Relaxed structures: NaLiTe

Films of NaLiTe with (100) faces were cut to different thicknesses. Each has the bulk's composition, and bare surfaces. Indices refer to the conventional cell of the ordered crystal (P4/nmm). The in-plane lattice was held at the bulk's, and all atoms relaxed.

NaLiTe (P4/nmm), relaxed in HSE06:
{"group": "P4/nmm", "origin": 2, "cell": {"a": 4.513, "c": 7.323}, "sites": [["Li", "2a", 0.25, 0.75, 0], ["Na", "2c", 0.25, 0.25, 0.6552], ["Te", "2c", 0.25, 0.25, 0.2251]]}

NaLiTe (P4/nmm), relaxed in r2SCAN+rVV10:
{"group": "P4/nmm", "origin": 2, "cell": {"a": 4.494, "c": 7.303}, "sites": [["Li", "2a", 0.25, 0.75, 0], ["Na", "2c", 0.25, 0.25, 0.6547], ["Te", "2c", 0.25, 0.25, 0.2271]]}

The (100) surface of NaLiTe (P4/nmm), 6.7 Å film, relaxed in HSE06:
9
Lattice="4.5124 0 0 0 7.3261 0 0 0 17.4808" pbc="T T F"
Te 2.256 5.731 6.461
Li 0 7.039 6.541
Na 2.256 2.758 6.826
Te 0 1.659 8.74
Na 0 4.898 8.74
Li 2.256 7.212 8.74
Na 2.256 2.758 10.654
Li 0 7.039 10.94
Te 2.256 5.731 11.019

The (100) surface of NaLiTe (P4/nmm), 6.7 Å film, relaxed in PBEsol:
9
Lattice="4.4814 0 0 0 7.292 0 0 0 17.4808" pbc="T T F"
Te 2.241 5.7 6.468
Li 0 7.025 6.553
Na 2.241 2.735 6.824
Te 0 1.646 8.74
Na 0 4.874 8.74
Li 2.241 7.177 8.74
Na 2.241 2.735 10.657
Li 0 7.025 10.928
Te 2.241 5.7 11.012

The (100) surface of NaLiTe (P4/nmm), 6.7 Å film, relaxed in r2SCAN:
9
Lattice="4.5215 0 0 0 7.3388 0 0 0 17.4808" pbc="T T F"
Te 2.261 5.736 6.464
Li 0 7.052 6.515
Na 2.261 2.757 6.821
Te 0 1.677 8.74
Na 0 4.904 8.74
Li 2.261 7.234 8.74
Na 2.261 2.757 10.66
Te 2.261 5.736 11.017
Li 0 7.052 10.966

The (100) surface of NaLiTe (P4/nmm), 6.7 Å film, relaxed in r2SCAN+rVV10:
9
Lattice="4.4936 0 0 0 7.305 0 0 0 17.4808" pbc="T T F"
Te 2.247 5.706 6.471
Li 0 7.031 6.517
Na 2.247 2.733 6.812
Te 0 1.671 8.74
Na 0 4.882 8.74
Li 2.247 7.203 8.74
Na 2.247 2.733 10.668
Te 2.247 5.706 11.01
Li 0 7.031 10.964

The (100) surface of NaLiTe (P4/nmm), 9.0 Å film, relaxed in HSE06:
12
Lattice="4.5124 0 0 0 7.3261 0 0 0 19.7212" pbc="T T F"
Te 2.256 5.608 6.571
Li 0 6.948 6.573
Na 2.256 2.64 6.757
Te 0 1.598 8.605
Li 2.256 7.249 8.717
Na 0 4.781 8.756
Li 0 0.077 11.004
Na 2.256 2.545 10.965
Te 2.256 5.728 11.116
Na 0 4.686 12.964
Li 2.256 0.378 13.148
Te 0 1.718 13.15

The (100) surface of NaLiTe (P4/nmm), 9.0 Å film, relaxed in PBEsol:
12
Lattice="4.4814 0 0 0 7.292 0 0 0 19.7212" pbc="T T F"
Te 2.241 5.582 6.592
Li 0 6.936 6.592
Na 2.241 2.621 6.76
Te 0 1.598 8.619
Li 2.241 7.22 8.729
Na 0 4.762 8.769
Li 0 0.072 10.992
Na 2.241 2.53 10.952
Te 2.241 5.695 11.102
Na 0 4.671 12.961
Li 2.241 0.356 13.13
Te 0 1.71 13.13

The (100) surface of NaLiTe (P4/nmm), 9.0 Å film, relaxed in r2SCAN:
12
Lattice="4.5215 0 0 0 7.3388 0 0 0 19.7212" pbc="T T F"
Te 2.261 5.611 6.574
Li 0 6.958 6.553
Na 2.261 2.639 6.749
Te 0 1.61 8.603
Li 2.261 7.265 8.716
Na 0 4.783 8.759
Li 0 0.074 11.005
Na 2.261 2.555 10.963
Te 2.261 5.729 11.118
Na 0 4.7 12.972
Te 0 1.728 13.147
Li 2.261 0.381 13.168

The (100) surface of NaLiTe (P4/nmm), 9.0 Å film, relaxed in r2SCAN+rVV10:
12
Lattice="4.4936 0 0 0 7.305 0 0 0 19.7212" pbc="T T F"
Te 2.247 5.583 6.586
Li 0 6.938 6.56
Na 2.247 2.617 6.744
Te 0 1.61 8.613
Li 2.247 7.233 8.724
Na 0 4.765 8.769
Li 0 0.072 10.997
Na 2.247 2.541 10.952
Te 2.247 5.695 11.108
Na 0 4.688 12.977
Te 0 1.723 13.135
Li 2.247 0.367 13.161

The (100) surface of NaLiTe (P4/nmm), 11.2 Å film, relaxed in HSE06:
15
Lattice="4.5124 0 0 0 7.3261 0 0 0 21.9615" pbc="T T F"
Te 2.256 5.702 6.488
Li 0 7.033 6.546
Na 2.256 2.733 6.798
Te 0 1.66 8.67
Na 0 4.854 8.713
Li 2.256 7.279 8.683
Li 0 0.005 10.981
Na 2.256 2.561 10.981
Te 2.256 5.717 10.981
Na 0 4.854 13.249
Te 0 1.66 13.292
Li 2.256 7.279 13.279
Na 2.256 2.733 15.163
Li 0 7.033 15.416
Te 2.256 5.702 15.473

The (100) surface of NaLiTe (P4/nmm), 11.2 Å film, relaxed in PBEsol:
15
Lattice="4.4814 0 0 0 7.292 0 0 0 21.9615" pbc="T T F"
Te 2.241 5.673 6.512
Li 0 7.019 6.574
Na 2.241 2.71 6.809
Te 0 1.654 8.69
Na 0 4.831 8.727
Li 2.241 7.245 8.702
Li 0 0.001 10.981
Na 2.241 2.545 10.981
Te 2.241 5.681 10.981
Na 0 4.831 13.234
Te 0 1.654 13.271
Li 2.241 7.245 13.26
Na 2.241 2.71 15.153
Te 2.241 5.673 15.449
Li 0 7.019 15.388

The (100) surface of NaLiTe (P4/nmm), 11.2 Å film, relaxed in r2SCAN:
15
Lattice="4.5215 0 0 0 7.3388 0 0 0 21.9615" pbc="T T F"
Te 2.261 5.706 6.487
Li 0 7.044 6.519
Na 2.261 2.732 6.788
Te 0 1.675 8.666
Na 0 4.858 8.712
Li 2.261 7.296 8.68
Li 0 0.008 10.981
Na 2.261 2.573 10.981
Te 2.261 5.722 10.981
Na 0 4.858 13.249
Te 0 1.675 13.296
Li 2.261 7.296 13.282
Na 2.261 2.732 15.173
Li 0 7.044 15.442
Te 2.261 5.706 15.474

The (100) surface of NaLiTe (P4/nmm), 11.2 Å film, relaxed in r2SCAN+rVV10:
15
Lattice="4.4936 0 0 0 7.305 0 0 0 21.9615" pbc="T T F"
Te 2.247 5.677 6.506
Li 0 7.024 6.533
Na 2.247 2.708 6.789
Te 0 1.672 8.682
Na 0 4.836 8.723
Li 2.247 7.264 8.694
Li 0 0.006 10.981
Na 2.247 2.558 10.981
Te 2.247 5.687 10.981
Na 0 4.836 13.238
Te 0 1.672 13.279
Li 2.247 7.264 13.267
Na 2.247 2.708 15.172
Li 0 7.024 15.428
Te 2.247 5.677 15.456

The (100) surface of NaLiTe (P4/nmm), 13.4 Å film, relaxed in HSE06:
18
Lattice="4.5124 0 0 0 7.3261 0 0 0 24.2019" pbc="T T F"
Te 2.256 5.601 6.521
Li 0 6.936 6.551
Na 2.256 2.632 6.765
Te 0 1.575 8.626
Na 0 4.763 8.729
Li 2.256 7.204 8.695
Na 2.256 2.509 10.95
Te 2.256 5.661 11.039
Li 0 7.294 10.964
Li 2.256 0.032 13.238
Te 0 1.666 13.163
Na 0 4.817 13.252
Li 0 0.122 15.507
Na 2.256 2.563 15.473
Te 2.256 5.751 15.576
Na 0 4.694 17.437
Li 2.256 0.391 17.651
Te 0 1.725 17.681

The (100) surface of NaLiTe (P4/nmm), 13.4 Å film, relaxed in PBEsol:
18
Lattice="4.4814 0 0 0 7.292 0 0 0 24.2019" pbc="T T F"
Te 2.241 5.585 6.555
Li 0 6.935 6.587
Na 2.241 2.623 6.786
Te 0 1.582 8.657
Li 2.241 7.181 8.724
Na 0 4.753 8.754
Na 2.241 2.499 10.954
Te 2.241 5.63 11.045
Li 0 7.262 10.972
Li 2.241 0.03 13.23
Te 0 1.662 13.157
Na 0 4.793 13.248
Na 2.241 2.539 15.448
Li 0 0.111 15.477
Te 2.241 5.71 15.544
Na 0 4.669 17.416
Li 2.241 0.357 17.615
Te 0 1.707 17.647

The (100) surface of NaLiTe (P4/nmm), 13.4 Å film, relaxed in r2SCAN:
18
Lattice="4.5215 0 0 0 7.3388 0 0 0 24.2019" pbc="T T F"
Te 2.261 5.609 6.517
Li 0 6.951 6.524
Na 2.261 2.636 6.755
Te 0 1.592 8.622
Na 0 4.77 8.726
Li 2.261 7.224 8.69
Na 2.261 2.521 10.948
Te 2.261 5.664 11.036
Li 0 7.308 10.962
Li 2.261 0.03 13.24
Te 0 1.675 13.166
Na 0 4.818 13.254
Li 0 0.115 15.512
Na 2.261 2.569 15.476
Te 2.261 5.747 15.58
Na 0 4.703 17.447
Li 2.261 0.387 17.678
Te 0 1.73 17.685

The (100) surface of NaLiTe (P4/nmm), 13.4 Å film, relaxed in r2SCAN+rVV10:
18
Lattice="4.4936 0 0 0 7.305 0 0 0 24.2019" pbc="T T F"
Te 2.247 5.574 6.544
Li 0 6.925 6.545
Na 2.247 2.606 6.76
Te 0 1.586 8.643
Na 0 4.745 8.747
Li 2.247 7.187 8.711
Na 2.247 2.505 10.948
Te 2.247 5.629 11.044
Li 0 7.272 10.969
Li 2.247 0.033 13.233
Te 0 1.676 13.158
Na 0 4.8 13.254
Li 0 0.118 15.491
Na 2.247 2.56 15.455
Te 2.247 5.719 15.559
Na 0 4.699 17.442
Li 2.247 0.38 17.657
Te 0 1.731 17.658
